Relaxed point defects in Mo9Hf7Si8 (Pm)

Each is one defect in a periodic cell, named by the atoms that it adds and removes. Nearby atoms may have rearranged, and its site needn't be the most stable one. Unless it was free, the lattice is the bulk crystal's, which may come from another functional.

Cu in place of one Hf atom (CuHf13Mo18Si16), relaxed in r2SCAN:
48
Lattice="6.9045 -6.9194 0.0054 -6.9045 -6.9194 -0.0054 -6.8825 0 -8.1486" pbc="T T T"
Mo -5.927 -10.349 -7.67
Mo -5.927 -3.483 -7.67
Mo -12.843 -6.916 -7.648
Mo -5.946 -6.916 -7.612
Si -8.539 -10.378 -7.029
Si -8.537 -6.917 -7.034
Si -1.614 -6.917 -7.022
Si -8.539 -3.456 -7.029
Hf -10.619 -8.639 -6.795
Hf -3.706 -8.639 -6.759
Hf -10.619 -5.194 -6.795
Hf -3.706 -5.194 -6.759
Hf -7.155 -8.643 -5.422
Hf -0.253 -8.646 -5.416
Hf -7.155 -5.19 -5.423
Hf -0.254 -5.187 -5.416
Si -5.093 -10.388 -5.179
Si -5.111 -6.916 -5.152
Si 1.777 -6.916 -5.16
Si -5.092 -3.445 -5.179
Mo -9.422 -6.917 -4.617
Mo -2.492 -6.917 -4.607
Mo -2.477 -10.41 -4.547
Mo -2.477 -3.423 -4.547
Mo -4.338 -12.138 -3.555
Mo -4.347 -8.646 -3.557
Mo -4.347 -5.187 -3.557
Mo -4.338 -1.694 -3.555
Si -1.718 -8.621 -2.965
Si -1.719 -5.212 -2.965
Si -1.729 -12.246 -2.9
Si -1.73 -1.587 -2.9
Hf 0.309 -10.379 -2.713
Mo -6.559 -6.917 -2.729
Mo 0.242 -6.917 -2.741
Hf 0.309 -3.454 -2.713
Hf -3.128 -10.411 -1.381
Hf -3.13 -6.916 -1.375
Hf -3.128 -3.422 -1.381
Si -5.233 -8.629 -1.153
Si 1.695 -8.529 -1.169
Si 1.695 -5.303 -1.169
Si -5.233 -5.204 -1.154
Cu 3.611 -6.917 -0.848
Mo -0.906 -12.128 -0.519
Mo -0.903 -8.641 -0.526
Mo -0.903 -5.192 -0.526
Mo -0.905 -1.706 -0.52

Cu in place of one Mo atom (CuHf14Mo17Si16), relaxed in r2SCAN:
48
Lattice="6.9045 -6.9194 0.0054 -6.9045 -6.9194 -0.0054 -6.8825 0 -8.1486" pbc="T T T"
Mo -5.948 -10.386 -7.64
Mo -12.829 -6.917 -7.607
Mo -5.965 -6.916 -7.608
Mo -5.948 -3.447 -7.64
Si -8.556 -10.388 -6.998
Si -8.563 -6.916 -7
Si -1.638 -6.917 -7.025
Si -8.556 -3.446 -6.998
Hf -10.63 -8.662 -6.77
Hf -3.72 -8.627 -6.773
Hf -10.63 -5.171 -6.769
Hf -3.72 -5.206 -6.773
Hf -7.151 -8.656 -5.418
Hf -0.254 -8.624 -5.409
Hf -7.151 -5.177 -5.418
Hf -0.254 -5.209 -5.409
Si -5.101 -10.373 -5.177
Si -5.101 -3.46 -5.177
Si -5.141 -6.917 -5.136
Si 1.809 -6.917 -5.107
Cu -9.362 -6.917 -4.666
Mo -2.508 -6.916 -4.576
Mo -2.499 -10.323 -4.533
Mo -2.498 -3.509 -4.533
Mo -4.329 -12.097 -3.55
Mo -4.34 -8.634 -3.55
Mo -4.34 -5.199 -3.55
Mo -4.329 -1.737 -3.55
Si -1.726 -12.186 -3.001
Si -1.726 -1.646 -3.001
Si -1.678 -8.583 -2.928
Si -1.678 -5.25 -2.928
Hf 0.308 -10.4 -2.706
Mo -6.649 -6.917 -2.692
Mo 0.341 -6.916 -2.711
Hf 0.308 -3.433 -2.705
Hf -3.123 -10.382 -1.363
Hf 3.752 -6.916 -1.386
Hf -3.123 -3.451 -1.363
Hf -3.13 -6.917 -1.335
Si -5.227 -8.606 -1.137
Si 1.648 -8.616 -1.145
Si -5.227 -5.226 -1.137
Si 1.649 -5.217 -1.144
Mo -0.896 -12.111 -0.515
Mo -0.915 -8.631 -0.491
Mo -0.915 -5.202 -0.492
Mo -0.896 -1.722 -0.515

Cu in place of one Si atom (CuHf14Mo18Si15), relaxed in r2SCAN:
48
Lattice="6.9045 -6.9194 0.0054 -6.9045 -6.9194 -0.0054 -6.8825 0 -8.1486" pbc="T T T"
Mo -5.943 -10.377 -7.647
Mo -12.858 -6.914 -7.634
Mo -5.971 -6.934 -7.604
Mo -5.967 -3.436 -7.635
Si -8.559 -10.382 -7.007
Si -8.555 -6.917 -7.013
Si -1.652 -6.908 -7.008
Si -8.554 -3.455 -7.008
Hf -10.624 -8.643 -6.779
Hf -3.719 -8.633 -6.774
Hf -10.627 -5.192 -6.782
Hf -3.742 -5.192 -6.77
Hf -7.166 -8.642 -5.408
Hf -0.262 -8.64 -5.413
Hf -7.16 -5.197 -5.417
Hf -0.256 -5.192 -5.41
Si -5.096 -10.374 -5.182
Si -5.124 -6.918 -5.15
Si 1.786 -6.922 -5.167
Si -5.103 -3.459 -5.185
Mo -9.418 -6.916 -4.583
Mo -2.507 -6.912 -4.575
Mo -2.499 -10.375 -4.545
Mo -2.495 -3.464 -4.539
Mo -4.361 -12.125 -3.572
Mo -4.367 -1.718 -3.55
Mo -4.347 -8.639 -3.548
Mo -4.341 -5.192 -3.545
Si -1.701 -12.144 -2.949
Si -1.689 -8.598 -2.942
Si -1.681 -5.235 -2.932
Si -1.7 -1.69 -2.944
Mo 0.341 -6.911 -2.765
Hf 0.324 -10.377 -2.699
Mo -6.62 -6.914 -2.707
Hf 0.339 -3.468 -2.697
Hf -3.14 -10.392 -1.369
Hf -3.133 -3.458 -1.369
Hf -3.125 -6.917 -1.35
Hf 3.784 -6.901 -1.337
Si -5.227 -8.614 -1.142
Si 1.669 -8.582 -1.139
Si -5.231 -5.226 -1.145
Cu 1.702 -5.234 -1.141
Mo -0.898 -12.111 -0.501
Mo -0.902 -8.648 -0.494
Mo -0.883 -5.192 -0.48
Mo -0.9 -1.713 -0.5
